Relaxed structures: Fm-3m Au(111) on Fm-3m Rh(111)

7 cells of Au(111) on 9 of Rh(111), with [3-1-2] along [10-1]; the film is strained by +4.6% and +4.6% in the plane and −6.0% along its normal. The learned potential PET-MAD placed the film on the substrate, for up to three pairs of terminations. DFT then relaxed up to 6 Å on each side of the interface, with the rest of the substrate held and the rest of the film rigid, and the same atoms of each slab alone.

The interface (Au35Rh54), relaxed in r2SCAN+rVV10:
89
Lattice="8.0494 0 0 -4.0247 6.971 0 0 0 35.84" pbc="T T F"
Rh 1.344 0.774 6.817
Rh 4.027 0.774 6.817
Rh 6.71 0.774 6.817
Rh 0.002 3.098 6.817
Rh 2.685 3.098 6.817
Rh 5.368 3.098 6.817
Rh -1.339 5.421 6.817
Rh 1.344 5.421 6.817
Rh 4.027 5.421 6.817
Rh 0.001 1.547 8.956
Rh 2.684 1.547 8.956
Rh 5.367 1.547 8.956
Rh -1.341 3.87 8.956
Rh 1.342 3.87 8.956
Rh 4.026 3.87 8.956
Rh -2.682 6.194 8.956
Rh 0.001 6.194 8.956
Rh 2.684 6.194 8.956
Rh 0.006 0.005 11.119
Rh 2.689 0.005 11.119
Rh 5.372 0.005 11.119
Rh -1.336 2.328 11.119
Rh 1.348 2.328 11.119
Rh 4.031 2.328 11.119
Rh -2.677 4.652 11.119
Rh 0.006 4.652 11.119
Rh 2.689 4.652 11.119
Rh 1.354 0.77 13.319
Rh 4.036 0.77 13.314
Rh 6.723 0.774 13.316
Rh 0.019 3.093 13.316
Rh 2.697 3.098 13.316
Rh 5.384 3.095 13.312
Rh -1.33 5.416 13.315
Rh 1.353 5.423 13.316
Rh 4.037 5.425 13.316
Rh -0.004 1.555 15.518
Rh 2.663 1.559 15.488
Rh 5.363 1.552 15.486
Rh -1.338 3.874 15.505
Rh 1.333 3.897 15.507
Rh 4.025 3.892 15.483
Rh -2.699 6.201 15.522
Rh -0.026 6.201 15.508
Rh 2.673 6.214 15.516
Rh 4.014 2.335 17.564
Rh 2.708 4.661 17.65
Rh 2.657 0.035 17.658
Rh 5.33 0 17.65
Rh 8.042 0.005 17.709
Rh 6.692 2.303 17.651
Rh 1.337 2.364 17.653
Rh -2.655 4.63 17.659
Rh 0.004 4.657 17.708
Au 6.471 0.659 19.995
Au 1.33 1.024 19.994
Au -1.345 3.629 20.013
Au 1.571 3.985 20.009
Au 4.235 5.293 19.993
Au -0.218 6.314 20.014
Au 4.02 2.315 20.162
Au -0.492 1.74 22.246
Au 4.683 0.684 22.308
Au 2.281 2.592 22.306
Au 5.134 3.729 22.302
Au 0.018 4.652 22.277
Au 2.792 5.696 22.252
Au -2.268 6.551 22.251
Au 0.021 0.015 24.494
Au 2.896 1.011 24.494
Au 5.771 2.007 24.494
Au 0.596 3.002 24.494
Au 3.471 3.998 24.494
Au -1.704 4.994 24.494
Au 1.171 5.99 24.494
Au 6.349 0.346 26.724
Au 1.174 1.342 26.724
Au 4.049 2.338 26.724
Au -1.126 3.334 26.724
Au 1.749 4.329 26.724
Au 4.624 5.325 26.724
Au -0.551 6.321 26.724
Au 4.625 0.678 28.991
Au -0.55 1.674 28.991
Au 2.325 2.67 28.991
Au 5.2 3.666 28.991
Au 0.025 4.662 28.991
Au 2.9 5.658 28.991
Au -2.275 6.654 28.991

The strained slab of Fm-3m Au(111) alone (Au35), relaxed in r2SCAN+rVV10:
35
Lattice="8.0494 0 0 -4.0247 6.971 0 0 0 22.4" pbc="T T F"
Au 6.325 0.318 6.755
Au 1.15 1.314 6.755
Au 4.025 2.31 6.755
Au -1.15 3.306 6.755
Au 1.725 4.302 6.755
Au 4.6 5.298 6.755
Au -0.575 6.293 6.755
Au 4.604 0.652 8.985
Au -0.571 1.648 8.985
Au 2.304 2.644 8.985
Au 5.179 3.64 8.985
Au 0.004 4.635 8.985
Au 2.879 5.631 8.985
Au -2.296 6.627 8.985
Au 2.882 0.984 11.197
Au 5.757 1.979 11.197
Au 0.583 2.975 11.197
Au 3.458 3.971 11.197
Au -1.717 4.967 11.197
Au 1.158 5.963 11.197
Au -4.017 6.959 11.197
Au 6.335 0.319 13.427
Au 1.161 1.315 13.427
Au 4.035 2.311 13.427
Au -1.139 3.307 13.427
Au 1.736 4.302 13.427
Au 4.611 5.298 13.427
Au -0.564 6.294 13.427
Au 4.612 0.651 15.694
Au -0.563 1.647 15.694
Au 2.312 2.643 15.694
Au 5.186 3.639 15.694
Au 0.012 4.635 15.694
Au 2.887 5.631 15.694
Au -2.288 6.627 15.694
